Relaxed structures from a DFT study of the aqueous equilibrium [Co(C2H5O7P2)(H2O)4]⁻ ⇌ [Co(C2H4O7P2)(H2O)4]²⁻ + H⁺; ligand, in any protonation state: 1-hydroxyethane-1,1-diphosphonate

They can include metastable forms and fragments. Learned potentials proposed many of the starting structures.

A dissolved species (2 C, 1 Co, 8 H, 9 O and 2 P atoms, charge -2, quartet), relaxed in B3LYP-D4 in a continuum of water:
22
pbc="F F F"
Co -1.327 1.881 0.106
O -1.77 0.132 -0.756
P -0.584 -0.774 -1.197
O 0.499 0.074 -1.896
O -1.037 -1.986 -1.965
C 0.161 -1.306 0.436
C 1.083 -2.51 0.271
O -0.904 -1.693 1.326
P 1.073 0.106 1.223
O 0.075 1.256 1.398
O 2.158 0.51 0.108
O 1.792 -0.291 2.472
H 1.917 -2.276 -0.405
H 0.52 -3.355 -0.151
H 1.5 -2.814 1.243
O -2.586 3.195 0.626
O -0.233 2.594 -1.537
H 0.154 1.721 -1.845
H -3.114 2.955 1.401
H -1.617 -1.037 1.248
H 1.716 0.456 -0.791
H 0.523 3.161 -1.315

A dissolved species (2 C, 1 Co, 10 H, 10 O and 2 P atoms, charge -2, quartet), relaxed in B3LYP-D4 in a continuum of water:
25
pbc="F F F"
Co 0.015 -2.092 -0.121
O 0.488 -0.744 1.305
P -0.349 0.513 1.645
O -1.845 0.168 1.754
O 0.211 1.256 2.835
C -0.323 1.653 0.138
C 0.593 2.86 0.339
O -1.675 2.13 -0.044
P 0.112 0.79 -1.441
O -0.489 -0.605 -1.47
O -0.193 1.678 -2.606
O 1.722 0.533 -1.349
H 0.251 3.442 1.206
H 1.629 2.545 0.523
H 0.578 3.511 -0.549
O -0.041 -3.997 -0.391
O -2.127 -2.088 0.484
O 2.142 -2.091 -0.699
H 2.322 -2.668 -1.458
H -2.311 -2.802 1.112
H -0.875 -4.398 -0.109
H -2.236 1.511 0.468
H 2.274 -1.175 -1.027
H -2.145 -1.237 1.022
H 2.271 1.305 -1.565

A dissolved species (2 C, 1 Co, 8 H, 9 O and 2 P atoms, charge -2, quartet), relaxed in B3LYP-D4 in a continuum of water:
22
pbc="F F F"
Co 1.875 -0.473 -0.887
O 0.12 -1.429 -1.003
P -1.139 -0.542 -0.825
O -2.436 -1.293 -0.991
O -1.013 0.727 -1.698
C -1.087 0.046 0.949
C -0.837 -1.117 1.914
O -2.344 0.685 1.246
P 0.211 1.341 1.155
O 1.53 0.721 0.686
O -0.238 2.479 0.114
O 0.232 1.929 2.528
H -1.591 -1.905 1.759
H 0.158 -1.558 1.763
H -0.91 -0.765 2.954
O 3.56 -1.29 -1.157
O 1.511 0.857 -2.485
H -3.05 0.106 0.911
H -0.558 2.026 -0.722
H 3.817 -1.913 -0.462
H 1.677 0.467 -3.358
H 0.513 0.903 -2.388

A dissolved species (2 C, 1 Co, 8 H, 9 O and 2 P atoms, charge -2, quartet), relaxed in B3LYP-D4 in a continuum of water:
22
pbc="F F F"
Co 0.027 0.678 -2.046
O 0.811 -0.991 -1.227
P 1.034 -1.272 0.26
O 2.218 -0.33 0.804
O 1.362 -2.69 0.606
C -0.446 -0.668 1.195
C -1.682 -1.492 0.827
O -0.163 -0.778 2.603
P -0.723 1.153 0.867
O -1.237 1.207 -0.595
O -1.726 1.674 1.863
O 0.674 1.807 0.951
H -1.538 -2.542 1.129
H -1.873 -1.467 -0.254
H -2.568 -1.1 1.348
O -0.408 0.402 -3.87
O 1.404 2.173 -1.563
H 2.337 1.944 -1.703
H -0.595 1.218 -4.356
H -0.029 -1.716 2.819
H 1.265 2.192 -0.568
H 1.855 0.599 0.91

A dissolved species (2 C, 1 Co, 10 H, 10 O and 2 P atoms, charge -2, quartet), relaxed in B3LYP-D4 in a continuum of water:
25
pbc="F F F"
Co -1.472 -0.287 -1.002
O 0.965 -2.29 -0.195
P 1.473 -0.854 -0.388
O 0.496 -0.05 -1.303
O 2.897 -0.775 -0.898
C 1.387 -0.001 1.269
C 2.312 1.222 1.291
O 1.842 -0.949 2.264
P -0.352 0.512 1.758
O -1.362 -0.4 1.003
O -0.56 1.971 1.343
O -0.389 0.264 3.258
H 3.358 0.897 1.192
H 2.208 1.772 2.24
H 2.086 1.913 0.467
O -2.721 -0.273 -2.662
O -1.847 1.833 -0.892
O -1.448 -2.417 -1.043
H 1.295 -0.775 3.056
H -2.59 -0.938 -3.357
H -2.886 0.569 -3.116
H -1.337 2.036 -0.039
H -1.403 2.328 -1.597
H -1.465 -2.795 -1.936
H -0.487 -2.514 -0.712

A dissolved species (2 C, 1 Co, 10 H, 10 O and 2 P atoms, charge -2, quartet), relaxed in B3LYP-D4 in a continuum of water:
25
pbc="F F F"
Co 0.674 -0.605 -2.346
O -0.309 -1.443 -0.866
P -0.267 -1.584 0.656
O 1.259 -1.604 1.156
O -0.959 -2.807 1.173
C -0.955 -0.03 1.4
C -1.143 -0.232 2.903
O -2.255 0.185 0.815
P 0.108 1.485 1.028
O -0.497 2.035 -0.274
O -0.001 2.454 2.184
O 1.551 0.96 0.827
H -0.18 -0.428 3.397
H -1.583 0.67 3.35
H -1.81 -1.085 3.096
O -0.381 1.127 -2.641
O 1.268 -1.594 -3.851
O 2.365 0.239 -1.507
H -0.449 1.525 -1.693
H 0.552 -1.958 -4.391
H 2.093 0.606 -0.597
H -2.118 0.767 0.045
H -1.293 0.991 -2.941
H 2.717 0.989 -2.01
H 1.611 -0.664 1.088

A dissolved species (2 C, 1 Co, 12 H, 11 O and 2 P atoms, charge -2, quartet), relaxed in B3LYP-D4 in a continuum of water:
28
pbc="F F F"
Co 0.531 -0.606 -2.134
O 0.882 -0.928 -0.157
P -0.101 -1.127 0.985
O 0.551 -2.181 2.026
O -1.443 -1.697 0.624
C -0.288 0.447 1.927
C 0.964 0.746 2.752
O -1.367 0.246 2.866
P -0.693 1.914 0.82
O -1.825 1.436 -0.107
O -1.138 3.019 1.763
O 0.587 2.264 0.052
H 1.857 0.774 2.113
H 0.864 1.721 3.251
H 1.109 -0.024 3.525
O -1.234 0.487 -2.382
O 1.434 -1.478 -3.579
O 1.614 1.223 -2.059
O -0.926 -2.378 -1.958
H -1.675 -2.232 -2.555
H -1.083 1.261 -2.946
H 1.064 -2.342 -3.809
H 2.557 1.099 -1.876
H -2.184 0.078 2.37
H -1.492 0.88 -1.459
H 1.225 1.659 -1.221
H 1.493 -2.033 2.215
H -1.283 -2.226 -1.047

A dissolved species (2 C, 1 Co, 12 H, 11 O and 2 P atoms, charge -2, quartet), relaxed in B3LYP-D4 in a continuum of water:
28
pbc="F F F"
Co -1.213 -0.435 -0.804
O 0.772 -0.612 -1.281
P 1.807 -0.91 -0.162
O 1.278 -2.003 0.783
O 3.177 -1.223 -0.739
C 1.976 0.658 0.84
C 2.716 0.363 2.144
O 2.786 1.588 0.075
P 0.332 1.518 1.131
O -0.793 0.465 0.998
O 0.336 2.17 2.499
O 0.27 2.528 -0.036
H 3.672 -0.146 1.942
H 2.118 -0.282 2.801
H 2.929 1.3 2.68
O -3.347 -0.274 -0.343
O -1.232 1.464 -1.846
O -1.831 -1.347 -2.666
O -1.187 -2.379 0.16
H 2.148 2.18 -0.371
H -3.911 -0.953 -0.749
H -3.516 -0.344 0.61
H -2.105 1.884 -1.835
H -0.657 1.996 -1.2
H -2.709 -1.761 -2.668
H -1.842 -0.722 -3.409
H -1.747 -2.395 0.95
H -0.226 -2.331 0.496

A dissolved species (2 C, 1 Co, 10 H, 10 O and 2 P atoms, charge -2, quartet), relaxed in B3LYP-D4 in a continuum of water:
25
pbc="F F F"
Co 1.005 -1.235 0.825
O 1.043 -0.249 -0.919
P -0.289 -0.154 -1.729
O -0.05 0.396 -3.121
O -1.021 -1.504 -1.718
C -1.339 1.064 -0.784
C -0.936 2.501 -1.136
O -2.712 0.851 -1.191
P -1.275 0.823 1.079
O -0.834 -0.64 1.37
O -0.246 1.799 1.655
O -2.709 1.07 1.522
H -1.15 2.697 -2.197
H 0.135 2.673 -0.961
H -1.503 3.224 -0.529
O 0.106 -3.003 0.031
O 2.624 -2.372 1.443
O 1.91 0.396 1.909
H 1.148 1.063 1.848
H 3.412 -1.929 1.796
H -0.399 -2.531 -0.72
H -3.244 0.972 -0.379
H 0.731 -3.605 -0.402
H 2.942 -3.097 0.881
H 2.652 0.792 1.428

A dissolved species (2 C, 1 Co, 12 H, 11 O and 2 P atoms, charge -2, quartet), relaxed in B3LYP-D4 in a continuum of water:
28
pbc="F F F"
Co 0.832 -0.049 1.262
O -1.072 0.567 0.796
P -1.383 1.136 -0.611
O -0.376 2.237 -0.967
O -2.841 1.556 -0.743
C -1.208 -0.247 -1.867
C -0.718 0.321 -3.204
O -2.528 -0.814 -2.057
P -0.086 -1.618 -1.285
O 1.104 -0.901 -0.592
O -0.876 -2.461 -0.271
O 0.361 -2.413 -2.498
H -1.331 1.184 -3.51
H -0.792 -0.451 -3.984
H 0.329 0.65 -3.142
O 1.696 1.784 0.5
O 0.05 -1.904 2.055
O 2.822 -0.605 1.9
O 0.616 0.827 3.271
H -3.151 -0.113 -1.782
H 0.935 2.081 -0.106
H 1.776 2.467 1.183
H -0.396 -2.217 1.193
H -0.667 -1.742 2.686
H 2.967 -0.629 2.859
H 3.513 -0.017 1.554
H 0.701 0.179 3.989
H -0.279 1.191 3.372

A dissolved species (2 C, 1 Co, 8 H, 9 O and 2 P atoms, charge -2, quartet), relaxed in B3LYP-D4 in a continuum of water:
22
pbc="F F F"
Co -1.879 -0.774 0.714
O -0.084 -0.858 1.599
P 0.911 0.275 1.241
O 2.226 0.178 1.972
O 0.207 1.645 1.363
C 1.292 0.049 -0.576
C 1.664 -1.403 -0.892
O 2.378 0.932 -0.918
P -0.145 0.58 -1.604
O -0.369 2.109 -1.165
O 0.145 0.542 -3.069
O -1.344 -0.257 -1.151
H 1.976 -1.491 -1.943
H 2.501 -1.724 -0.253
H 0.818 -2.081 -0.719
O -3.274 -2.022 0.994
O -2.371 1.068 1.592
H 3.068 0.821 -0.242
H -0.229 2.173 -0.172
H -3.119 -2.886 0.587
H -2.919 1.651 1.044
H -1.454 1.473 1.599

A dissolved species (2 C, 1 Co, 10 H, 10 O and 2 P atoms, charge -2, quartet), relaxed in B3LYP-D4 in a continuum of water:
25
pbc="F F F"
Co 1.343 1.161 -1.743
O 0.417 1.204 0.006
P 0.707 0.299 1.251
O 1.806 -0.724 0.934
O 0.945 1.124 2.491
C -0.823 -0.768 1.487
C -1.741 -0.221 2.577
O -0.372 -2.076 1.901
P -1.767 -0.994 -0.092
O -2.117 0.526 -0.531
O -0.847 -1.617 -1.127
O -3.068 -1.699 0.156
H -1.19 -0.128 3.523
H -2.129 0.771 2.304
H -2.596 -0.896 2.73
O 2.146 2.666 -2.567
O 0.166 -0.056 -2.904
O 2.875 -0.197 -1.335
H -0.563 0.406 -3.346
H 1.513 3.335 -2.866
H 2.585 -0.492 -0.405
H -0.275 -0.708 -2.255
H 0.52 -2.19 1.52
H -1.278 1.053 -0.481
H 3.745 0.22 -1.23

A dissolved species (2 C, 1 Co, 10 H, 10 O and 2 P atoms, charge -2, quartet), relaxed in B3LYP-D4 in a continuum of water:
25
pbc="F F F"
Co 1.254 1.286 -1.728
O 0.331 1.231 0.045
P 0.668 0.253 1.22
O 1.734 -0.764 0.787
O 0.983 0.999 2.492
C -0.866 -0.803 1.475
C -1.734 -0.285 2.619
O -0.422 -2.132 1.822
P -1.874 -0.951 -0.075
O -2.201 0.59 -0.448
O -1.004 -1.558 -1.162
O -3.18 -1.638 0.194
H -1.146 -0.24 3.547
H -2.112 0.724 2.4
H -2.596 -0.95 2.778
O 1.542 3.066 -2.313
O 0.096 0.033 -2.847
O 2.892 0.074 -1.338
H -0.356 -0.635 -2.219
H 2.043 3.134 -3.138
H 2.572 -0.342 -0.463
H 0.577 -0.492 -3.506
H 0.441 -2.257 1.384
H -1.348 1.097 -0.396
H 3.704 0.56 -1.128

A dissolved species (2 C, 1 Co, 8 H, 9 O and 2 P atoms, charge -2, quartet), relaxed in B3LYP-D4 in a continuum of water:
22
pbc="F F F"
Co -1.269 0.152 1.875
O -0.78 1.327 -1.097
P 0.524 1.342 -0.271
O 1.511 2.411 -0.657
O 0.195 1.356 1.251
C 1.294 -0.347 -0.506
C 2.076 -0.438 -1.813
O 2.22 -0.585 0.572
P -0.008 -1.667 -0.435
O -0.733 -1.531 0.907
O -1.013 -1.256 -1.623
O 0.538 -3.03 -0.719
H 2.876 0.316 -1.822
H 2.53 -1.435 -1.924
H 1.42 -0.259 -2.676
O -1.743 -0.168 3.682
O -2.759 0.894 0.593
H -2.158 1.185 -0.157
H -2.209 0.57 4.102
H -3.191 1.699 0.92
H -1.129 -0.262 -1.599
H 1.807 -0.276 1.397

A dissolved species (2 C, 1 Co, 10 H, 10 O and 2 P atoms, charge -2, quartet), relaxed in B3LYP-D4 in a continuum of water:
25
pbc="F F F"
Co -0.851 0.397 -2.478
O -1.664 -0.151 -0.754
P -1.487 0.576 0.607
O -2.693 0.373 1.505
O -1.058 2.026 0.397
C -0.123 -0.307 1.552
C 0.381 0.605 2.681
O -0.71 -1.5 2.117
P 1.292 -0.887 0.52
O 2.343 -1.491 1.6
O 0.857 -2.012 -0.391
O 1.995 0.289 -0.102
H 0.942 1.462 2.284
H 1.038 0.039 3.358
H -0.469 0.988 3.265
O 0.487 1.786 -1.717
O -2.029 0.97 -3.85
O 0.225 -1.328 -2.813
H -0.066 2.106 -0.941
H -1.58 1.297 -4.644
H 0.521 -1.657 -1.902
H 2.069 -2.348 1.968
H -1.636 -1.269 2.319
H 1.032 -1.224 -3.341
H 1.185 1.259 -1.237

A dissolved species (2 C, 1 Co, 8 H, 9 O and 2 P atoms, charge -2, quartet), relaxed in B3LYP-D4 in a continuum of water:
22
pbc="F F F"
Co -1.328 0.09 1.837
O -0.751 1.381 -1.074
P 0.528 1.375 -0.209
O 1.522 2.458 -0.534
O 0.156 1.339 1.301
C 1.313 -0.304 -0.474
C 2.144 -0.351 -1.752
O 2.197 -0.577 0.632
P 0.013 -1.627 -0.496
O -0.76 -1.537 0.825
O -0.951 -1.178 -1.702
O 0.569 -2.98 -0.804
H 2.941 0.406 -1.707
H 2.605 -1.342 -1.878
H 1.52 -0.145 -2.633
O -1.708 0.058 3.694
O -2.777 0.884 0.544
H -2.156 1.201 -0.178
H -2.549 -0.365 3.921
H -3.215 1.678 0.889
H -1.071 -0.184 -1.646
H 1.758 -0.278 1.446

A dissolved species (2 C, 1 Co, 8 H, 9 O and 2 P atoms, charge -2, quartet), relaxed in B3LYP-D4 in a continuum of water:
22
pbc="F F F"
Co 1.613 -1.309 -0.377
O -2.501 -0.277 -1.492
P -1.073 -0.115 -1.034
O -0.235 0.876 -1.872
O -0.311 -1.458 -0.894
C -1.146 0.596 0.693
C -1.615 -0.451 1.708
O -2.05 1.719 0.677
P 0.503 1.265 1.181
O 1.502 0.114 1.048
O 0.806 2.363 0.047
O 0.481 1.948 2.51
H -2.581 -0.875 1.394
H -0.892 -1.273 1.801
H -1.745 0.016 2.696
O 2.727 -2.745 0.158
O 2.192 -0.146 -2.029
H -2.847 1.442 0.195
H 0.513 1.985 -0.835
H 2.981 -3.338 -0.565
H 2.362 -0.658 -2.835
H 1.315 0.322 -2.175

A dissolved species (2 C, 1 Co, 8 H, 9 O and 2 P atoms, charge -2, quartet), relaxed in B3LYP-D4 in a continuum of water:
22
pbc="F F F"
Co -1.374 -0.405 1.552
O 0.588 -0.364 1.726
P 1.199 0.747 0.804
O 2.678 0.925 1.059
O 0.36 2.025 0.955
C 0.998 0.11 -0.949
C 1.277 1.244 -1.933
O 2.002 -0.911 -1.168
P -0.657 -0.714 -1.281
O -1.704 -0.015 -0.358
O -1.01 -0.567 -2.741
O -0.459 -2.165 -0.805
H 2.251 1.712 -1.72
H 1.294 0.858 -2.963
H 0.502 2.02 -1.867
O -1.709 1.414 2.414
O -1.777 -2.401 1.438
H -1.331 -2.967 2.089
H -2.52 1.873 2.141
H 1.615 -1.75 -0.861
H -0.939 1.858 1.913
H -1.284 -2.528 0.557

A dissolved species (2 C, 1 Co, 8 H, 9 O and 2 P atoms, charge -2, quartet), relaxed in B3LYP-D4 in a continuum of water:
22
pbc="F F F"
Co -1.463 -0.418 1.474
O 0.497 -0.486 1.72
P 1.207 0.58 0.824
O 2.708 0.572 1.028
O 0.515 1.931 1.031
C 0.981 0.045 -0.96
C 1.081 1.275 -1.873
O 2.062 -0.866 -1.265
P -0.613 -0.876 -1.288
O -1.686 -0.088 -0.46
O -0.903 -0.827 -2.77
O -0.485 -2.291 -0.709
H 1.982 1.862 -1.634
H 1.144 0.955 -2.923
H 0.205 1.93 -1.761
O -1.716 1.431 2.295
O -1.969 -2.394 1.429
H -1.595 -2.947 2.133
H -2.467 1.948 1.962
H 2.815 -0.584 -0.712
H -0.879 1.825 1.869
H -1.418 -2.575 0.59

A dissolved species (2 C, 1 Co, 12 H, 11 O and 2 P atoms, charge -2, quartet), relaxed in B3LYP-D4 in a continuum of water:
28
pbc="F F F"
Co -1.223 -0.434 -0.78
O 0.757 -0.621 -1.271
P 1.802 -0.916 -0.16
O 1.279 -2.003 0.795
O 3.165 -1.236 -0.75
C 1.986 0.657 0.83
C 2.742 0.369 2.127
O 2.788 1.581 0.049
P 0.346 1.52 1.136
O -0.781 0.468 1.019
O 0.366 2.178 2.501
O 0.273 2.526 -0.035
H 3.695 -0.141 1.916
H 2.151 -0.273 2.795
H 2.961 1.309 2.656
O -3.344 -0.255 -0.306
O -1.242 1.46 -1.833
O -1.84 -1.355 -2.64
O -1.193 -2.374 0.196
H 2.145 2.174 -0.389
H -3.953 -0.712 -0.907
H -3.571 -0.578 0.581
H -2.113 1.884 -1.819
H -0.662 1.992 -1.191
H -2.717 -1.772 -2.647
H -1.845 -0.737 -3.388
H -1.743 -2.383 0.994
H -0.229 -2.327 0.522

A dissolved species (2 C, 1 Co, 10 H, 10 O and 2 P atoms, charge -2, quartet), relaxed in B3LYP-D4 in a continuum of water:
25
pbc="F F F"
Co 1.03 -1.222 0.814
O 1.07 -0.188 -0.902
P -0.246 -0.117 -1.741
O 0.005 0.477 -3.112
O -0.93 -1.491 -1.781
C -1.359 1.039 -0.789
C -1.008 2.498 -1.104
O -2.716 0.78 -1.222
P -1.314 0.762 1.069
O -0.837 -0.694 1.336
O -0.321 1.755 1.679
O -2.76 0.961 1.496
H -1.213 2.708 -2.164
H 0.053 2.708 -0.909
H -1.612 3.185 -0.491
O 0.205 -2.996 -0.044
O 2.662 -2.328 1.452
O 1.861 0.403 1.962
H 1.084 1.052 1.895
H 3.429 -1.871 1.833
H -0.299 -2.521 -0.794
H -3.266 0.873 -0.419
H 0.859 -3.564 -0.479
H 3.013 -3.043 0.897
H 2.609 0.833 1.52

A dissolved species (2 C, 1 Co, 10 H, 10 O and 2 P atoms, charge -2, quartet), relaxed in B3LYP-D4 in a continuum of water:
25
pbc="F F F"
Co -1.006 1.497 0.545
O 0.933 -2.189 2.317
P 0.155 -1.473 1.257
O -1.053 -2.427 0.791
O -0.388 -0.104 1.653
C 1.123 -1.242 -0.297
C 2.37 -0.394 -0.033
O 1.504 -2.565 -0.73
P 0.043 -0.493 -1.626
O -0.168 0.985 -1.224
O -1.29 -1.27 -1.565
O 0.794 -0.656 -2.928
H 2.111 0.586 0.386
H 2.922 -0.233 -0.972
H 3.035 -0.912 0.675
O -2.846 0.277 -0.072
O 0.682 2.766 1.096
O -2.209 2.872 1.136
H -1.344 -2.137 -0.125
H 1.824 -2.49 -1.645
H -3.438 0.834 -0.599
H -2.41 -0.34 -0.722
H 0.414 3.693 1.198
H 1.386 2.779 0.427
H -3.144 2.639 1.057

A dissolved species (2 C, 1 Co, 12 H, 11 O and 2 P atoms, charge -2, quartet), relaxed in B3LYP-D4 in a continuum of water:
28
pbc="F F F"
Co 1.529 0.253 -0.199
O 0.048 -0.29 -1.517
P -1.406 0.194 -1.293
O -2.344 -0.304 -2.386
O -1.428 1.713 -1.086
C -2.077 -0.619 0.261
C -3.055 0.327 0.967
O -2.798 -1.803 -0.16
P -0.734 -1.167 1.434
O 0.307 -0.013 1.426
O -1.35 -1.356 2.809
O -0.12 -2.455 0.863
H -3.804 0.714 0.257
H -3.583 -0.214 1.767
H -2.534 1.184 1.416
O 2.179 -1.817 -0.092
O 2.964 0.483 -1.813
O 3.174 0.924 1.052
O 0.957 2.351 -0.322
H -3.022 -1.646 -1.099
H 1.3 -2.198 0.252
H 2.308 -2.196 -0.974
H 3.212 1.404 -1.992
H 2.616 0.148 -2.655
H 2.879 1.145 1.951
H 3.865 0.253 1.174
H 0.929 2.758 0.556
H -0.012 2.225 -0.598

A dissolved species with 12 outer waters (2 C, 1 Co, 36 H, 23 O and 2 P atoms, charge -2, quartet), relaxed in B3LYP-D4 in a continuum of water:
64
pbc="F F F"
Co -1.298 -0.457 -1.168
O 0.775 -0.522 -1.411
P 1.692 -0.912 -0.213
O 1.197 -2.185 0.466
O 3.146 -1.006 -0.683
C 1.598 0.5 0.991
C 2.553 0.265 2.162
O 2.017 1.692 0.288
P -0.168 0.791 1.563
O -1.084 -0.214 0.844
O -0.276 0.584 3.071
O -0.45 2.226 1.094
H 3.588 0.211 1.79
H 2.323 -0.671 2.686
H 2.484 1.093 2.882
O -3.46 -0.675 -0.882
O -1.461 1.713 -1.373
O -1.609 -0.65 -3.28
O -1.146 -2.606 -0.774
H 1.26 2.312 0.325
H -3.904 -1.282 -1.494
H -3.6 -1.038 0.031
H -2.417 1.953 -1.269
H -1.04 2.054 -0.542
H -0.981 -1.335 -3.594
H -1.281 0.191 -3.689
H -1.837 -2.889 -0.155
H -0.297 -2.607 -0.249
O -3.244 -1.486 1.698
H -2.353 -1.089 1.508
H -3.568 -0.92 2.422
O -3.093 2.735 1.781
H -3.199 2.04 2.467
H -2.143 2.652 1.527
O 1.925 0.834 -3.469
H 1.511 0.318 -2.733
H 2.72 1.211 -3.04
O -0.597 1.815 -3.998
H 0.36 1.6 -3.903
H -0.874 2.017 -3.077
O -2.988 0.63 3.673
H -3.119 0.872 4.602
H -2.007 0.566 3.554
O -0.291 2.841 4.599
H -0.267 2.028 4.035
H -0.978 3.39 4.194
O 4.949 -2.387 0.776
H 5.06 -3.225 0.304
H 4.272 -1.891 0.246
O 0.673 -2.367 -3.472
H 0.775 -1.78 -2.685
H 0.372 -3.212 -3.106
O -4.095 2.07 -0.707
H -3.832 2.284 0.223
H -4.105 1.091 -0.742
O 4.065 1.384 -1.639
H 3.875 0.449 -1.378
H 3.471 1.849 -1.02
O 3.571 -2.456 -2.991
H 2.661 -2.528 -3.337
H 3.449 -1.939 -2.158
O 0.182 -2.295 3.058
H 0.559 -2.286 2.147
H -0.02 -1.352 3.223

A dissolved species with 12 outer waters (2 C, 1 Co, 36 H, 23 O and 2 P atoms, charge -2, quartet), relaxed in B3LYP-D4 in a continuum of water:
64
pbc="F F F"
Co -1.421 -0.126 -1.143
O 0.54 -0.638 -1.582
P 1.492 -1.21 -0.501
O 0.782 -2.253 0.365
O 2.774 -1.746 -1.135
C 1.982 0.222 0.579
C 2.682 -0.278 1.841
O 2.927 1.026 -0.163
P 0.515 1.313 0.963
O -0.775 0.504 0.745
O 0.612 1.792 2.412
O 0.644 2.459 -0.054
H 3.54 -0.915 1.573
H 2 -0.864 2.47
H 3.052 0.574 2.429
O -3.459 0.399 -0.603
O -1.067 1.845 -1.962
O -2.186 -0.659 -3.052
O -1.734 -2.136 -0.359
H 2.417 1.759 -0.556
H -4.12 -0.232 -0.926
H -3.523 0.38 0.387
H -1.852 2.41 -1.903
H -0.409 2.217 -1.306
H -2.346 -1.631 -3.094
H -1.579 -0.439 -3.806
H -2.284 -2.225 0.455
H -0.796 -2.319 -0.053
O -0.494 4.847 0.505
H -1.167 4.99 -0.177
H -0.078 3.974 0.274
O -2.473 -3.373 -2.663
H -2.247 -3.085 -1.744
H -3.383 -3.703 -2.611
O -2.828 -2.407 2.15
H -3.322 -3.177 2.469
H -1.898 -2.497 2.503
O -1.389 3.678 2.925
H -1.211 4.208 2.119
H -0.725 2.957 2.844
O 2.256 3.931 2.8
H 1.666 3.149 2.658
H 1.895 4.61 2.21
O -0.519 0.042 -5.092
H 0.32 0.307 -4.627
H -0.277 -0.721 -5.638
O -0.248 -2.375 2.893
H 0.181 -2.246 2.011
H -0.255 -1.488 3.326
O -0.52 0.088 4.16
H -1.468 0.224 4
H -0.08 0.73 3.54
O 3.907 -0.734 -3.331
H 3.493 -1.131 -2.513
H 3.991 -1.471 -3.954
O 1.588 0.81 -3.577
H 1.191 0.353 -2.789
H 2.445 0.341 -3.679
O 4.227 -3.593 0.18
H 3.727 -3.807 0.982
H 3.671 -2.909 -0.282
O -3.083 0.365 2.102
H -2.163 0.488 1.755
H -3.138 -0.603 2.252
